Relaxed structures: Fm-3m YP(100) on Fm-3m AgCl(100)

1 cell of YP(100) on 1 of AgCl(100), with [01-1] along [011]; the film is strained by −2.9% and −2.9% in the plane and +0.6% along its normal. The learned potential PET-MAD placed the film on the substrate, for up to three pairs of terminations. DFT then relaxed up to 6 Å on each side of the interface, with the rest of the substrate held and the rest of the film rigid, and the same atoms of each slab alone.

The interface (8 Ag, 8 Cl, 5 P and 5 Y atoms), relaxed in r2SCAN+rVV10:
26
Lattice="3.8906 0 0 0 3.8906 0 0 0 48" pbc="T T F"
Cl 0.009 0.025 7.316
Ag 1.954 1.965 7.526
Ag 0.022 0.02 10.095
Cl 1.968 1.969 10.224
Cl 0 0 12.944
Ag 1.945 1.945 12.944
Ag 0 0 15.695
Cl 1.945 1.945 15.695
Cl 0 0 18.446
Ag 1.945 1.945 18.446
Ag 0 0 21.197
Cl 1.945 1.945 21.197
Ag 1.09 1.856 23.737
Cl 3.119 3.815 23.979
Cl 1.133 1.858 26.439
Ag 3.072 3.803 26.911
Y 1.105 1.851 29.287
P 3.051 3.796 29.368
P 1.101 1.849 32.166
Y 3.046 3.794 32.192
Y 1.099 1.848 35.041
P 3.044 3.793 35.041
P 1.097 1.851 37.875
Y 3.045 3.797 37.895
Y 1.099 1.853 40.65
P 3.044 3.798 40.776

The slab of Fm-3m AgCl(100) alone (8 Ag and 8 Cl atoms), relaxed in r2SCAN+rVV10:
16
Lattice="3.8906 0 0 0 3.8906 0 0 0 33.6" pbc="T T F"
Cl 0.009 0.025 7.043
Ag 1.954 1.965 7.253
Ag 0.022 0.02 9.823
Cl 1.968 1.969 9.952
Cl 0 0 12.671
Ag 1.945 1.945 12.671
Ag 0 0 15.422
Cl 1.945 1.945 15.422
Cl 0 0 18.174
Ag 1.945 1.945 18.174
Ag 0 0 20.925
Cl 1.945 1.945 20.925
Cl 0.003 3.889 23.618
Ag 1.936 1.943 23.83
Ag 0.855 0.013 26.168
Cl 2.7 1.955 26.526

The strained slab of Fm-3m YP(100) alone (5 P and 5 Y atoms), relaxed in r2SCAN+rVV10:
10
Lattice="3.8906 0 0 0 3.8906 0 0 0 25.6" pbc="T T F"
P 3.016 3.785 7.067
Y 1.071 1.84 7.191
Y 3.015 3.783 9.942
P 1.068 1.838 9.964
Y 1.073 1.836 12.798
P 3.018 3.781 12.798
P 1.071 1.839 15.632
Y 3.019 3.785 15.652
Y 1.073 1.841 18.407
P 3.019 3.786 18.533
